Relaxed structures from a DFT study of CH3NC(CH3)NCH adsorbed on Rh(111)

They can include metastable forms and reference structures, such as a clean host or a free molecule. Learned potentials proposed many of the starting structures, and made any amorphous part.

A slab (C4H7N2Rh64), relaxed in rev-vdW-DF2 with the first 32 atoms held:
77
Lattice="10.7803 0 0 -5.3901 9.336 0 0 0 25" pbc="T T F"
Rh 0 1.556 6
Rh 2.695 1.556 6
Rh 5.39 1.556 6
Rh 8.085 1.556 6
Rh -1.347 3.89 6
Rh 1.347 3.89 6
Rh 4.043 3.89 6
Rh 6.738 3.89 6
Rh -2.695 6.224 6
Rh 0 6.224 6
Rh 2.695 6.224 6
Rh 5.39 6.224 6
Rh -4.043 8.558 6
Rh -1.348 8.558 6
Rh 1.348 8.558 6
Rh 4.043 8.558 6
Rh 1.347 0.778 8.2
Rh 4.043 0.778 8.2
Rh 6.738 0.778 8.2
Rh 9.433 0.778 8.2
Rh 0 3.112 8.2
Rh 2.695 3.112 8.2
Rh 5.39 3.112 8.2
Rh 8.085 3.112 8.2
Rh -1.347 5.446 8.2
Rh 1.347 5.446 8.2
Rh 4.043 5.446 8.2
Rh 6.738 5.446 8.2
Rh -2.695 7.78 8.2
Rh 0 7.78 8.2
Rh 2.695 7.78 8.2
Rh 5.39 7.78 8.2
Rh -0.001 0.008 10.371
Rh 2.696 0.024 10.386
Rh 5.382 0.009 10.364
Rh 8.086 0.002 10.363
Rh -1.347 2.334 10.367
Rh 1.34 2.335 10.356
Rh 4.04 2.347 10.377
Rh 6.732 2.333 10.368
Rh -2.691 4.663 10.358
Rh 0.018 4.658 10.386
Rh 2.698 4.662 10.382
Rh 5.379 4.659 10.382
Rh -4.044 7.007 10.358
Rh -1.346 7.004 10.365
Rh 1.35 7.002 10.361
Rh 4.04 7.003 10.361
Rh 5.394 1.541 12.531
Rh 8.08 1.551 12.536
Rh -1.368 3.9 12.528
Rh 6.754 3.888 12.524
Rh -2.695 6.221 12.526
Rh -0.005 6.231 12.531
Rh 5.393 6.234 12.515
Rh 2.685 6.257 12.527
Rh -4.046 8.508 12.523
Rh -1.343 8.546 12.537
Rh 1.336 8.562 12.53
Rh 4.022 8.552 12.534
Rh -0.051 1.537 12.642
Rh 2.682 1.515 12.623
Rh 1.318 3.916 12.576
Rh 4.087 3.93 12.647
C 1.203 1.615 14.177
N 1.928 2.78 14.203
N 3.873 3.849 14.697
H 1.202 0.965 15.064
C 2.83 3.223 15.166
H 5.022 5.482 15.308
H 5.843 3.912 15.391
C 4.882 4.421 15.573
C 2.528 2.976 16.613
H 4.619 4.338 16.637
H 1.548 2.499 16.72
H 3.29 2.326 17.071
H 2.509 3.921 17.174

A slab (C4H7N2Rh64), relaxed in rev-vdW-DF2 with the first 32 atoms held:
77
Lattice="10.7803 0 0 -5.3901 9.336 0 0 0 25" pbc="T T F"
Rh 0 1.556 6
Rh 2.695 1.556 6
Rh 5.39 1.556 6
Rh 8.085 1.556 6
Rh -1.347 3.89 6
Rh 1.347 3.89 6
Rh 4.043 3.89 6
Rh 6.738 3.89 6
Rh -2.695 6.224 6
Rh 0 6.224 6
Rh 2.695 6.224 6
Rh 5.39 6.224 6
Rh -4.043 8.558 6
Rh -1.348 8.558 6
Rh 1.348 8.558 6
Rh 4.043 8.558 6
Rh 1.347 0.778 8.2
Rh 4.043 0.778 8.2
Rh 6.738 0.778 8.2
Rh 9.433 0.778 8.2
Rh 0 3.112 8.2
Rh 2.695 3.112 8.2
Rh 5.39 3.112 8.2
Rh 8.085 3.112 8.2
Rh -1.347 5.446 8.2
Rh 1.347 5.446 8.2
Rh 4.043 5.446 8.2
Rh 6.738 5.446 8.2
Rh -2.695 7.78 8.2
Rh 0 7.78 8.2
Rh 2.695 7.78 8.2
Rh 5.39 7.78 8.2
Rh -0.007 4.666 10.347
Rh 2.683 0.006 10.368
Rh 10.774 0.006 10.383
Rh -1.34 2.329 10.377
Rh 1.341 2.317 10.354
Rh 4.034 2.329 10.362
Rh 6.738 2.332 10.373
Rh -2.695 4.667 10.359
Rh 2.695 4.667 10.354
Rh 5.381 4.669 10.357
Rh -1.347 7.004 10.362
Rh 1.361 6.996 10.395
Rh 4.013 6.994 10.416
Rh 6.72 7.014 10.365
Rh -0.002 9.332 10.367
Rh 2.697 9.334 10.374
Rh 1.321 3.95 12.433
Rh 5.39 1.548 12.53
Rh 8.11 1.558 12.542
Rh -1.382 3.914 12.523
Rh 4.096 3.885 12.501
Rh 6.743 3.889 12.53
Rh -2.713 6.234 12.526
Rh 5.398 6.221 12.537
Rh -0.046 6.256 12.518
Rh -4.05 8.545 12.533
Rh -1.359 8.564 12.539
Rh 1.346 8.564 12.539
Rh 4.038 8.578 12.552
Rh 2.708 1.544 12.651
Rh 0.038 1.6 12.738
Rh 2.687 6.169 12.753
C 1.439 2.119 14.217
N 1.627 3.479 14.312
N 2.488 5.572 14.748
H 1.454 1.512 15.138
C 2.158 4.359 15.192
H 2.933 7.546 15.271
C 2.987 6.546 15.719
H 4.043 6.344 15.969
C 2.355 3.937 16.619
H 2.39 6.544 16.645
H 2.124 2.873 16.737
H 3.394 4.11 16.937
H 1.7 4.508 17.294

A slab (C4H7N2Rh64), relaxed in rev-vdW-DF2 with the first 32 atoms held:
77
Lattice="10.7803 0 0 -5.3901 9.336 0 0 0 25" pbc="T T F"
Rh 0 1.556 6
Rh 2.695 1.556 6
Rh 5.39 1.556 6
Rh 8.085 1.556 6
Rh -1.347 3.89 6
Rh 1.347 3.89 6
Rh 4.043 3.89 6
Rh 6.738 3.89 6
Rh -2.695 6.224 6
Rh 0 6.224 6
Rh 2.695 6.224 6
Rh 5.39 6.224 6
Rh -4.043 8.558 6
Rh -1.348 8.558 6
Rh 1.348 8.558 6
Rh 4.043 8.558 6
Rh 1.347 0.778 8.2
Rh 4.043 0.778 8.2
Rh 6.738 0.778 8.2
Rh 9.433 0.778 8.2
Rh 0 3.112 8.2
Rh 2.695 3.112 8.2
Rh 5.39 3.112 8.2
Rh 8.085 3.112 8.2
Rh -1.347 5.446 8.2
Rh 1.347 5.446 8.2
Rh 4.043 5.446 8.2
Rh 6.738 5.446 8.2
Rh -2.695 7.78 8.2
Rh 0 7.78 8.2
Rh 2.695 7.78 8.2
Rh 5.39 7.78 8.2
Rh 2.685 0.006 10.363
Rh 8.083 0.001 10.368
Rh 10.77 0.012 10.371
Rh -1.348 2.346 10.371
Rh 4.036 2.339 10.36
Rh 6.741 2.34 10.359
Rh 1.339 2.363 10.396
Rh -2.691 4.671 10.369
Rh -0.012 4.675 10.387
Rh 2.684 4.675 10.358
Rh 5.39 4.674 10.363
Rh -1.353 7.002 10.356
Rh 1.338 6.998 10.371
Rh 4.019 6.995 10.4
Rh 6.732 7.006 10.367
Rh -0.002 9.335 10.36
Rh 2.7 1.549 12.529
Rh 0.006 1.565 12.534
Rh 5.394 1.554 12.522
Rh 8.089 1.562 12.526
Rh 4.096 3.865 12.514
Rh 6.743 3.891 12.525
Rh -2.704 6.241 12.524
Rh 5.398 6.23 12.533
Rh -4.05 8.564 12.531
Rh -1.357 8.57 12.52
Rh 1.347 8.586 12.528
Rh 4.033 8.554 12.536
Rh 1.402 3.899 12.614
Rh 2.699 6.198 12.63
Rh -0.026 6.264 12.601
Rh -1.352 3.899 12.665
N 1.814 5.171 14.212
C -1.069 4.116 14.614
C 0.58 5.859 14.592
H 3.492 4.111 14.951
H 1.539 7.773 14.989
H -1.651 3.42 15.241
N -0.352 4.984 15.204
C 2.639 4.691 15.337
C 0.774 7.114 15.431
H -0.175 7.663 15.502
H 3.027 5.544 15.917
H 2.027 4.046 15.989
H 1.085 6.841 16.455

A slab (C4H7N2Rh64), relaxed in rev-vdW-DF2 with the first 32 atoms held:
77
Lattice="10.7803 0 0 -5.3901 9.336 0 0 0 25" pbc="T T F"
Rh 0 1.556 6
Rh 2.695 1.556 6
Rh 5.39 1.556 6
Rh 8.085 1.556 6
Rh -1.347 3.89 6
Rh 1.347 3.89 6
Rh 4.043 3.89 6
Rh 6.738 3.89 6
Rh -2.695 6.224 6
Rh 0 6.224 6
Rh 2.695 6.224 6
Rh 5.39 6.224 6
Rh -4.043 8.558 6
Rh -1.348 8.558 6
Rh 1.348 8.558 6
Rh 4.043 8.558 6
Rh 1.347 0.778 8.2
Rh 4.043 0.778 8.2
Rh 6.738 0.778 8.2
Rh 9.433 0.778 8.2
Rh 0 3.112 8.2
Rh 2.695 3.112 8.2
Rh 5.39 3.112 8.2
Rh 8.085 3.112 8.2
Rh -1.347 5.446 8.2
Rh 1.347 5.446 8.2
Rh 4.043 5.446 8.2
Rh 6.738 5.446 8.2
Rh -2.695 7.78 8.2
Rh 0 7.78 8.2
Rh 2.695 7.78 8.2
Rh 5.39 7.78 8.2
Rh 2.69 0.005 10.351
Rh 8.084 0 10.355
Rh 10.772 0.007 10.352
Rh 1.33 2.329 10.377
Rh 4.028 2.338 10.358
Rh 6.734 2.34 10.353
Rh 9.432 2.33 10.376
Rh -2.701 4.678 10.383
Rh -0.011 4.664 10.368
Rh 2.684 4.668 10.368
Rh 5.381 4.679 10.374
Rh -1.376 6.983 10.399
Rh 1.34 6.998 10.371
Rh 4.056 6.992 10.395
Rh 6.729 7.005 10.359
Rh -0.013 9.331 10.355
Rh 2.705 1.571 12.524
Rh 5.372 1.557 12.523
Rh 8.034 1.57 12.519
Rh 6.72 3.846 12.498
Rh -1.346 3.873 12.542
Rh 1.316 3.874 12.541
Rh 4.012 3.888 12.529
Rh -0.027 6.214 12.54
Rh 2.661 6.215 12.539
Rh -3.987 8.594 12.484
Rh -1.328 8.571 12.517
Rh 1.316 8.56 12.53
Rh 3.943 8.578 12.575
Rh -0.017 1.514 12.71
Rh 5.365 6.201 12.708
Rh -2.724 6.254 12.662
C 10.392 0.114 14.153
N -4.795 8.474 14.289
N 6.724 6.226 14.392
C 5.781 7.177 14.736
H 7.604 4.385 14.897
H 9.835 0.429 15.052
C 6.905 5.11 15.338
H 5.963 4.59 15.57
H 3.961 7.658 15.746
H 4.392 5.94 15.84
C 4.798 6.958 15.853
H 7.347 5.502 16.271
H 5.283 7.134 16.829

A slab (C4H7N2Rh64), relaxed in rev-vdW-DF2 with the first 32 atoms held:
77
Lattice="10.7803 0 0 -5.3901 9.336 0 0 0 25" pbc="T T F"
Rh 0 1.556 6
Rh 2.695 1.556 6
Rh 5.39 1.556 6
Rh 8.085 1.556 6
Rh -1.347 3.89 6
Rh 1.347 3.89 6
Rh 4.043 3.89 6
Rh 6.738 3.89 6
Rh -2.695 6.224 6
Rh 0 6.224 6
Rh 2.695 6.224 6
Rh 5.39 6.224 6
Rh -4.043 8.558 6
Rh -1.348 8.558 6
Rh 1.348 8.558 6
Rh 4.043 8.558 6
Rh 1.347 0.778 8.2
Rh 4.043 0.778 8.2
Rh 6.738 0.778 8.2
Rh 9.433 0.778 8.2
Rh 0 3.112 8.2
Rh 2.695 3.112 8.2
Rh 5.39 3.112 8.2
Rh 8.085 3.112 8.2
Rh -1.347 5.446 8.2
Rh 1.347 5.446 8.2
Rh 4.043 5.446 8.2
Rh 6.738 5.446 8.2
Rh -2.695 7.78 8.2
Rh 0 7.78 8.2
Rh 2.695 7.78 8.2
Rh 5.39 7.78 8.2
Rh 2.69 0.007 10.362
Rh 5.393 -0.001 10.35
Rh 8.077 0.015 10.376
Rh 10.768 0.007 10.368
Rh 1.337 2.335 10.367
Rh 6.735 2.336 10.354
Rh 9.416 2.334 10.376
Rh 4.037 2.355 10.381
Rh -2.692 4.666 10.35
Rh 0.001 4.665 10.363
Rh 2.708 4.661 10.396
Rh 5.37 4.662 10.38
Rh -1.352 7.005 10.357
Rh 1.351 7.003 10.363
Rh 4.036 7.011 10.366
Rh 6.729 7.004 10.361
Rh 2.669 1.55 12.522
Rh 5.322 1.518 12.544
Rh -1.331 3.931 12.524
Rh 1.327 3.891 12.528
Rh 6.737 3.969 12.543
Rh -2.699 6.24 12.528
Rh -0.008 6.229 12.526
Rh 2.685 6.242 12.528
Rh 5.384 6.251 12.521
Rh 1.32 8.523 12.524
Rh -4.044 8.56 12.535
Rh -1.363 8.555 12.528
Rh -0.005 1.573 12.561
Rh 4.026 8.555 12.561
Rh 8.035 1.585 12.699
Rh 4.05 3.887 12.728
H 9.428 0.781 13.589
C 6.57 2.432 13.837
N 4.191 3.817 14.784
N 6.231 2.635 15.064
H 2.118 3.995 15.11
H 3.012 5.533 15.095
C 3.059 4.48 15.429
C 5.141 3.273 15.544
H 3.11 4.462 16.524
C 5.085 3.322 17.053
H 4.186 2.821 17.441
H 5.969 2.811 17.445
H 5.082 4.358 17.424
